Relaxed structures from a DFT study of SiMe2(NMe2)2 adsorbed on bare Si0.5Ge0.5(100), with buckled dimers (p(2×2))

They can include metastable forms and reference structures, such as a clean host or a free molecule. Learned potentials proposed many of the starting structures, and made any amorphous part.

A slab (C6Ge28H34N2Si29), relaxed in r2SCAN+rVV10 with the first 32 atoms held:
99
Lattice="11.0667 0 0 0 11.0667 0 0 0 31" pbc="T T F"
H 3.598 0.842 5.015
H 9.121 0.841 5.006
H 4.704 1.916 5.021
H 10.257 1.954 5.036
H 0.807 3.582 5.037
H 6.372 3.599 5.017
H 1.93 4.685 5.029
H 7.483 4.721 5.046
H 9.133 6.326 5.044
H 3.584 6.371 5
H 4.724 7.489 5.036
H 10.237 7.505 5.044
H 0.831 9.102 5.049
H 6.342 9.119 5.042
H 1.928 10.234 5.017
H 7.467 10.225 5.018
Ge 2.767 0 5.959
Ge 8.3 0 5.959
Si 0 2.767 5.959
Ge 5.533 2.767 5.959
Ge 2.767 5.533 5.959
Si 8.3 5.533 5.959
Si 0 8.3 5.959
Si 5.533 8.3 5.959
Si 1.383 1.383 7.343
Ge 6.917 1.383 7.343
Si 4.15 4.15 7.343
Ge 9.683 4.15 7.343
Si 1.383 6.917 7.343
Si 6.917 6.917 7.343
Ge 4.15 9.683 7.343
Ge 9.683 9.683 7.343
Si 2.711 2.828 8.678
Si 0.042 5.528 8.707
Ge 5.546 5.515 8.726
Ge 2.783 8.244 8.734
Si 8.241 8.322 8.692
Si 5.536 11.059 8.719
Ge 0.003 0.037 8.757
Ge 8.341 2.726 8.78
Ge 4.104 1.408 9.988
Ge 9.624 6.896 9.987
Si 1.42 9.673 10.015
Si 6.945 4.131 10.064
Si 1.363 4.161 10.146
Si 9.727 1.397 10.222
Ge 4.191 6.897 10.239
Ge 6.88 9.68 10.181
Si 2.76 11.037 11.332
Ge 5.512 2.791 11.416
Si 8.253 5.533 11.378
Ge 11.063 8.321 11.351
Ge 8.319 0.026 11.624
Si 0.021 2.795 11.561
Ge 2.755 5.489 11.657
Si 5.55 8.287 11.668
Si 1.489 1.367 12.777
Si 4.04 9.723 12.842
Ge 9.589 4.194 12.899
Si 7.031 6.846 12.892
Si 9.669 9.574 12.9
Ge 6.975 1.553 13.031
Ge 1.44 7.097 12.997
Ge 4.177 4.019 13.051
Si 4.851 0.697 13.587
Si 10.383 6.309 13.627
Si 0.637 10.433 13.566
Si 6.122 5.013 14.139
Ge 3.12 2.173 14.426
Ge 8.725 7.903 14.372
Ge 2.332 8.934 14.47
Ge 7.921 3.279 14.589
H 4.352 7.138 14.985
H 2.722 4.916 15.218
H 5.975 7.794 15.299
C 5.179 7.162 15.693
N 5.694 5.775 15.908
H 7.729 6.361 16.122
H 5.238 2.726 16.156
C 2.776 5.218 16.264
H 2.491 6.272 16.312
H 4.83 7.585 16.638
C 6.955 5.869 16.711
H 2.029 4.635 16.807
Si 4.443 4.903 17.009
H 7.296 4.872 16.983
C 5.066 3.164 17.14
H 4.324 2.543 17.645
H 6.765 6.465 17.605
H 6.005 3.094 17.69
H 2.988 7.075 18.169
N 4.477 5.631 18.562
C 3.688 6.788 18.95
H 4.329 7.654 19.166
H 5.976 4.374 19.352
C 5.382 5.241 19.629
H 6.072 6.056 19.888
H 3.112 6.572 19.858
H 4.819 4.989 20.536

A slab (C6Ge28H34N2Si29), relaxed in r2SCAN+rVV10 with the first 32 atoms held:
99
Lattice="11.0667 0 0 0 11.0667 0 0 0 31" pbc="T T F"
H 3.598 0.842 5.015
H 9.121 0.841 5.006
H 4.704 1.916 5.021
H 10.257 1.954 5.036
H 0.807 3.582 5.037
H 6.372 3.599 5.017
H 1.93 4.685 5.029
H 7.483 4.721 5.046
H 9.133 6.326 5.044
H 3.584 6.371 5
H 4.724 7.489 5.036
H 10.237 7.505 5.044
H 0.831 9.102 5.049
H 6.342 9.119 5.042
H 1.928 10.234 5.017
H 7.467 10.225 5.018
Ge 2.767 0 5.959
Ge 8.3 0 5.959
Si 0 2.767 5.959
Ge 5.533 2.767 5.959
Ge 2.767 5.533 5.959
Si 8.3 5.533 5.959
Si 0 8.3 5.959
Si 5.533 8.3 5.959
Si 1.383 1.383 7.343
Ge 6.917 1.383 7.343
Si 4.15 4.15 7.343
Ge 9.683 4.15 7.343
Si 1.383 6.917 7.343
Si 6.917 6.917 7.343
Ge 4.15 9.683 7.343
Ge 9.683 9.683 7.343
Si 2.702 2.832 8.669
Si 0.04 5.526 8.703
Ge 5.549 5.514 8.728
Ge 2.771 8.256 8.744
Si 8.244 8.319 8.681
Si 5.541 11.059 8.713
Ge 0.009 0.037 8.762
Ge 8.35 2.716 8.792
Ge 4.098 1.413 9.963
Ge 9.649 6.926 9.975
Si 1.417 9.69 10.046
Si 1.342 4.142 10.143
Si 6.978 4.158 10.068
Si 9.734 1.378 10.247
Ge 4.178 6.889 10.231
Ge 6.89 9.675 10.165
Si 2.776 0 11.345
Ge 5.542 2.776 11.377
Si 8.316 5.547 11.375
Ge 0.005 8.322 11.374
Si 0.026 2.773 11.599
Ge 2.707 5.496 11.631
Si 5.553 8.287 11.632
Ge 8.357 11.02 11.641
Si 1.492 1.334 12.834
Si 4.046 9.699 12.823
Ge 9.597 4.217 12.904
Si 7.038 6.876 12.866
Ge 6.951 1.473 12.977
Ge 4.066 3.974 13.015
Ge 1.336 7.06 12.964
Si 9.654 9.479 12.981
Si 4.848 0.646 13.627
Si 6.181 4.837 13.612
Si 0.648 10.357 13.575
Si 10.519 6.095 14.126
Ge 2.369 8.855 14.405
Ge 3.148 2.16 14.507
Ge 7.828 3.268 14.456
Ge 8.666 7.809 14.492
H 2.099 5.086 15
H 0.406 3.419 15.084
N 0.176 5.387 15.849
C 11.013 3.912 15.943
C 1.662 5.559 15.881
H 1.932 6.614 15.885
H 9.949 3.686 15.952
H 8.196 6.248 16.746
H 10.167 8.479 16.689
H 2.058 5.064 16.769
H 0.422 3.534 16.85
H 0.827 8.242 16.937
C 10.905 7.985 17.325
H 8.552 4.655 17.406
Si 10.557 6.168 17.413
C 8.763 5.719 17.515
H 10.817 8.408 18.33
H 8.383 6.042 18.489
N 0.329 5.492 18.744
H 1.857 6.94 18.733
H 10.048 3.906 19.042
H 2.398 5.311 19.156
H 0.678 3.484 19.317
C 1.574 6.03 19.261
C 10.995 4.279 19.43
H 1.481 6.27 20.327
H 10.871 4.464 20.505

A slab (C6Ge28H34N2Si29), relaxed in r2SCAN+rVV10 with the first 32 atoms held:
99
Lattice="11.0667 0 0 0 11.0667 0 0 0 31" pbc="T T F"
H 3.598 0.842 5.015
H 9.121 0.841 5.006
H 4.704 1.916 5.021
H 10.257 1.954 5.036
H 0.807 3.582 5.037
H 6.372 3.599 5.017
H 1.93 4.685 5.029
H 7.483 4.721 5.046
H 9.133 6.326 5.044
H 3.584 6.371 5
H 4.724 7.489 5.036
H 10.237 7.505 5.044
H 0.831 9.102 5.049
H 6.342 9.119 5.042
H 1.928 10.234 5.017
H 7.467 10.225 5.018
Ge 2.767 0 5.959
Ge 8.3 0 5.959
Si 0 2.767 5.959
Ge 5.533 2.767 5.959
Ge 2.767 5.533 5.959
Si 8.3 5.533 5.959
Si 0 8.3 5.959
Si 5.533 8.3 5.959
Si 1.383 1.383 7.343
Ge 6.917 1.383 7.343
Si 4.15 4.15 7.343
Ge 9.683 4.15 7.343
Si 1.383 6.917 7.343
Si 6.917 6.917 7.343
Ge 4.15 9.683 7.343
Ge 9.683 9.683 7.343
Si 2.699 2.838 8.665
Si 0.039 5.528 8.705
Ge 5.544 5.516 8.728
Ge 2.769 8.256 8.747
Si 8.249 8.317 8.678
Si 5.542 11.058 8.71
Ge 0.011 0.033 8.766
Ge 8.349 2.72 8.793
Ge 4.093 1.414 9.947
Ge 9.652 6.929 9.98
Si 1.344 4.149 10.147
Si 6.97 4.159 10.068
Si 1.411 9.679 10.059
Si 9.74 1.384 10.245
Ge 4.17 6.885 10.238
Ge 6.894 9.669 10.156
Si 2.772 0.012 11.332
Ge 5.527 2.775 11.365
Si 8.3 5.558 11.372
Ge 0.009 8.304 11.407
Si 0.029 2.784 11.602
Si 5.56 8.28 11.624
Ge 8.368 11.011 11.624
Ge 2.703 5.493 11.656
Si 1.502 1.348 12.833
Si 4.055 9.705 12.785
Ge 6.949 1.458 12.937
Ge 9.591 4.237 12.89
Si 7.041 6.887 12.884
Ge 4.074 3.969 13.026
Ge 1.337 7.045 13.027
Si 9.651 9.488 12.993
Si 4.861 0.634 13.612
Si 6.196 4.829 13.612
Si 0.653 10.371 13.557
Si 10.454 6.131 14.148
Ge 7.832 3.227 14.414
Ge 2.394 8.897 14.384
Ge 3.171 2.142 14.512
Ge 8.646 7.849 14.525
H 1.168 4.021 15.055
H 10.61 3.358 15.344
H 2.754 6.169 15.264
C 0.327 4.002 15.745
N 10.864 5.387 15.93
H 8.831 4.786 16.122
H 0.269 8.445 16.095
C 2.701 5.945 16.329
H 2.999 4.902 16.457
H 0.659 3.596 16.703
C 9.591 5.297 16.714
H 3.439 6.577 16.829
Si 1.023 6.29 17.035
H 9.235 6.296 16.96
C 0.399 8.033 17.096
H 9.771 4.721 17.623
H 10.505 8.118 17.606
H 1.122 8.667 17.615
H 2.435 4.144 18.301
N 0.949 5.612 18.61
C 1.71 4.455 19.049
H 1.053 3.6 19.262
H 10.515 6.91 19.323
C 0.024 6.045 19.641
H 10.384 5.247 19.908
H 2.256 4.685 19.972
H 0.568 6.318 20.554

A slab (C6Ge28H34N2Si29), relaxed in r2SCAN+rVV10 with the first 32 atoms held:
99
Lattice="11.0667 0 0 0 11.0667 0 0 0 31" pbc="T T F"
H 3.598 0.842 5.015
H 9.121 0.841 5.006
H 4.704 1.916 5.021
H 10.257 1.954 5.036
H 0.807 3.582 5.037
H 6.372 3.599 5.017
H 1.93 4.685 5.029
H 7.483 4.721 5.046
H 9.133 6.326 5.044
H 3.584 6.371 5
H 4.724 7.489 5.036
H 10.237 7.505 5.044
H 0.831 9.102 5.049
H 6.342 9.119 5.042
H 1.928 10.234 5.017
H 7.467 10.225 5.018
Ge 2.767 0 5.959
Ge 8.3 0 5.959
Si 0 2.767 5.959
Ge 5.533 2.767 5.959
Ge 2.767 5.533 5.959
Si 8.3 5.533 5.959
Si 0 8.3 5.959
Si 5.533 8.3 5.959
Si 1.383 1.383 7.343
Ge 6.917 1.383 7.343
Si 4.15 4.15 7.343
Ge 9.683 4.15 7.343
Si 1.383 6.917 7.343
Si 6.917 6.917 7.343
Ge 4.15 9.683 7.343
Ge 9.683 9.683 7.343
Si 2.698 2.835 8.674
Si 0.039 5.526 8.709
Ge 5.544 5.516 8.73
Ge 2.767 8.256 8.736
Si 8.25 8.312 8.684
Si 5.542 11.056 8.706
Ge 0.01 0.04 8.767
Ge 8.353 2.723 8.783
Ge 4.098 1.405 9.952
Ge 9.652 6.922 9.994
Si 1.415 9.679 10.045
Si 6.985 4.161 10.061
Si 9.744 1.405 10.241
Si 1.338 4.147 10.159
Ge 4.15 6.88 10.229
Ge 6.89 9.671 10.155
Ge 5.55 2.769 11.347
Si 2.778 11.058 11.334
Si 8.315 5.537 11.395
Ge 0.023 8.309 11.396
Si 0.026 2.791 11.631
Si 5.532 8.277 11.603
Ge 8.366 11.041 11.598
Ge 2.686 5.498 11.667
Si 1.509 1.326 12.827
Si 7.003 6.885 12.844
Si 4.039 9.675 12.806
Ge 6.963 1.47 12.94
Si 9.657 9.528 12.941
Ge 4.096 3.958 12.984
Ge 9.59 4.237 12.977
Ge 1.31 7.05 13.054
Si 4.877 0.611 13.573
Si 6.19 4.838 13.627
Si 0.655 10.362 13.589
Si 10.38 6.215 14.17
Ge 8.567 7.934 14.409
Ge 2.387 8.865 14.434
Ge 3.211 2.123 14.454
Ge 7.814 3.229 14.472
H 0.311 2.999 14.933
H 2.513 5.212 14.94
C 0.232 3.036 16.021
C 2.489 5.253 16.03
N 10.671 5.929 16.107
H 10.254 2.84 16.27
H 8.996 4.621 16.346
H 2.722 6.28 16.315
H 0.945 7.59 16.259
H 0.847 2.225 16.416
H 3.284 4.598 16.394
H 8.637 6.35 16.536
H 10.295 7.981 16.492
Si 0.861 4.651 16.663
C 9.367 5.565 16.745
C 0.009 7.245 16.696
H 9.511 5.484 17.824
H 0.121 7.131 17.777
N 0.887 4.618 18.374
H 10.48 3.126 18.553
H 2.391 6.076 18.569
C 0.04 3.759 19.179
C 1.748 5.454 19.188
H 0.647 3.107 19.819
H 10.448 4.344 19.836
H 2.389 4.838 19.831
H 1.164 6.116 19.843

A slab (C6Ge28H34N2Si29), relaxed in r2SCAN+rVV10 with the first 32 atoms held:
99
Lattice="11.0667 0 0 0 11.0667 0 0 0 31" pbc="T T F"
H 3.598 0.842 5.015
H 9.121 0.841 5.006
H 4.704 1.916 5.021
H 10.257 1.954 5.036
H 0.807 3.582 5.037
H 6.372 3.599 5.017
H 1.93 4.685 5.029
H 7.483 4.721 5.046
H 9.133 6.326 5.044
H 3.584 6.371 5
H 4.724 7.489 5.036
H 10.237 7.505 5.044
H 0.831 9.102 5.049
H 6.342 9.119 5.042
H 1.928 10.234 5.017
H 7.467 10.225 5.018
Ge 2.767 0 5.959
Ge 8.3 0 5.959
Si 0 2.767 5.959
Ge 5.533 2.767 5.959
Ge 2.767 5.533 5.959
Si 8.3 5.533 5.959
Si 0 8.3 5.959
Si 5.533 8.3 5.959
Si 1.383 1.383 7.343
Ge 6.917 1.383 7.343
Si 4.15 4.15 7.343
Ge 9.683 4.15 7.343
Si 1.383 6.917 7.343
Si 6.917 6.917 7.343
Ge 4.15 9.683 7.343
Ge 9.683 9.683 7.343
Si 2.719 2.816 8.662
Si 0.044 5.526 8.7
Ge 5.542 5.527 8.726
Ge 2.767 8.259 8.744
Si 8.238 8.328 8.685
Si 5.548 11.053 8.712
Ge 0.004 0.03 8.771
Ge 8.337 2.727 8.795
Ge 4.115 1.403 9.965
Ge 9.644 6.922 9.967
Si 1.363 4.133 10.119
Si 6.939 4.151 10.074
Si 1.424 9.688 10.064
Si 9.708 1.367 10.243
Ge 4.193 6.92 10.237
Ge 6.892 9.681 10.187
Si 2.848 11.014 11.341
Ge 5.561 2.731 11.396
Si 8.285 5.554 11.352
Ge 11.055 8.319 11.393
Si 0.042 2.761 11.545
Ge 2.73 5.487 11.599
Ge 8.309 0.004 11.685
Si 5.53 8.327 11.676
Si 1.464 1.256 12.746
Ge 9.609 4.177 12.851
Si 7.059 6.921 12.866
Si 4.128 9.82 12.909
Ge 6.796 1.422 13.04
Ge 4.17 4.059 12.997
Ge 1.431 7.039 13.002
Si 9.625 9.511 12.988
Si 6.322 4.839 13.601
Si 0.66 10.277 13.552
Si 10.378 6.271 13.666
Ge 3.403 1.969 14.08
Si 5.158 0.269 14.437
Ge 7.905 3.222 14.444
Ge 2.417 8.847 14.409
Ge 8.683 7.823 14.505
H 0.54 2.544 14.987
H 1.407 4.096 15.032
H 4.236 6.41 15.31
C 1.184 3.187 15.591
H 1.568 0.545 15.795
N 2.445 2.47 15.916
H 1.744 6.38 16.147
H 5.709 3.034 16.241
H 5.362 5.333 16.164
C 4.464 5.943 16.277
C 2.101 1.158 16.526
H 0.639 3.443 16.504
H 3.01 0.627 16.81
N 3.354 5.143 16.765
H 4.695 6.75 16.983
Si 3.425 3.485 17.137
C 2.182 5.954 17.058
C 5.155 2.847 17.163
H 5.179 1.768 17.327
H 1.454 1.298 17.394
H 1.415 5.369 17.566
H 2.453 6.794 17.709
H 5.702 3.329 17.979
C 2.578 3.186 18.777
H 1.493 3.296 18.762
H 2.804 2.192 19.166
H 2.97 3.917 19.489

A slab (C6Ge28H34N2Si29), relaxed in r2SCAN+rVV10 with the first 32 atoms held:
99
Lattice="11.0667 0 0 0 11.0667 0 0 0 31" pbc="T T F"
H 3.598 0.842 5.015
H 9.121 0.841 5.006
H 4.704 1.916 5.021
H 10.257 1.954 5.036
H 0.807 3.582 5.037
H 6.372 3.599 5.017
H 1.93 4.685 5.029
H 7.483 4.721 5.046
H 9.133 6.326 5.044
H 3.584 6.371 5
H 4.724 7.489 5.036
H 10.237 7.505 5.044
H 0.831 9.102 5.049
H 6.342 9.119 5.042
H 1.928 10.234 5.017
H 7.467 10.225 5.018
Ge 2.767 0 5.959
Ge 8.3 0 5.959
Si 0 2.767 5.959
Ge 5.533 2.767 5.959
Ge 2.767 5.533 5.959
Si 8.3 5.533 5.959
Si 0 8.3 5.959
Si 5.533 8.3 5.959
Si 1.383 1.383 7.343
Ge 6.917 1.383 7.343
Si 4.15 4.15 7.343
Ge 9.683 4.15 7.343
Si 1.383 6.917 7.343
Si 6.917 6.917 7.343
Ge 4.15 9.683 7.343
Ge 9.683 9.683 7.343
Si 5.519 0.002 8.722
Si 2.703 2.818 8.68
Si 0.046 5.493 8.694
Ge 5.549 5.523 8.724
Ge 2.79 8.258 8.733
Si 8.243 8.313 8.684
Ge 0.007 0.044 8.759
Ge 8.341 2.747 8.799
Ge 9.648 6.882 9.943
Ge 4.07 1.396 10.012
Si 1.444 9.7 10.015
Si 6.96 4.185 10.092
Si 9.734 1.407 10.232
Si 1.338 4.113 10.16
Ge 4.188 6.889 10.235
Ge 6.87 9.677 10.158
Ge 0.066 8.25 11.236
Ge 5.526 2.794 11.383
Si 8.306 5.574 11.414
Si 2.729 11.06 11.417
Ge 8.321 0.003 11.586
Si 0.021 2.746 11.65
Ge 2.712 5.489 11.608
Si 5.519 8.33 11.661
Si 9.82 9.549 12.672
Si 1.454 1.276 12.945
Ge 9.588 4.221 12.929
Si 7.008 6.941 12.925
Ge 1.366 7.059 12.908
Si 3.974 9.665 12.903
Ge 6.896 1.487 12.98
Ge 4.069 4.004 13.019
Si 4.784 0.632 13.637
Si 6.173 4.869 13.673
Si 0.527 10.366 13.947
Si 10.648 6.046 14.116
Ge 8.964 7.843 14.118
Ge 3.149 2.199 14.512
Ge 7.802 3.295 14.475
Ge 2.342 8.727 14.499
H 9.231 0.847 14.601
H 10.657 1.683 15.239
C 9.916 0.907 15.445
H 2.116 5.72 15.397
N 10.612 10.665 15.622
H 7.31 10.792 15.655
N 0.044 5.705 15.757
Si 9.288 9.298 16.019
H 1.51 4.193 16.065
C 1.394 5.288 16.09
H 9.358 1.177 16.341
H 9.13 5.497 16.433
H 1.222 0.559 16.474
C 7.719 10.202 16.477
H 10.114 4.044 16.634
C 10.136 5.143 16.672
H 6.979 9.435 16.725
C 0.515 10.837 16.744
H 1.066 9.914 16.908
H 1.655 5.629 17.101
H 10.88 7.866 17.277
H 7.831 10.853 17.348
C 9.962 8.407 17.511
H 11.053 0.063 17.654
H 10.369 5.438 17.703
H 9.214 7.667 17.803
H 10.13 9.069 18.362
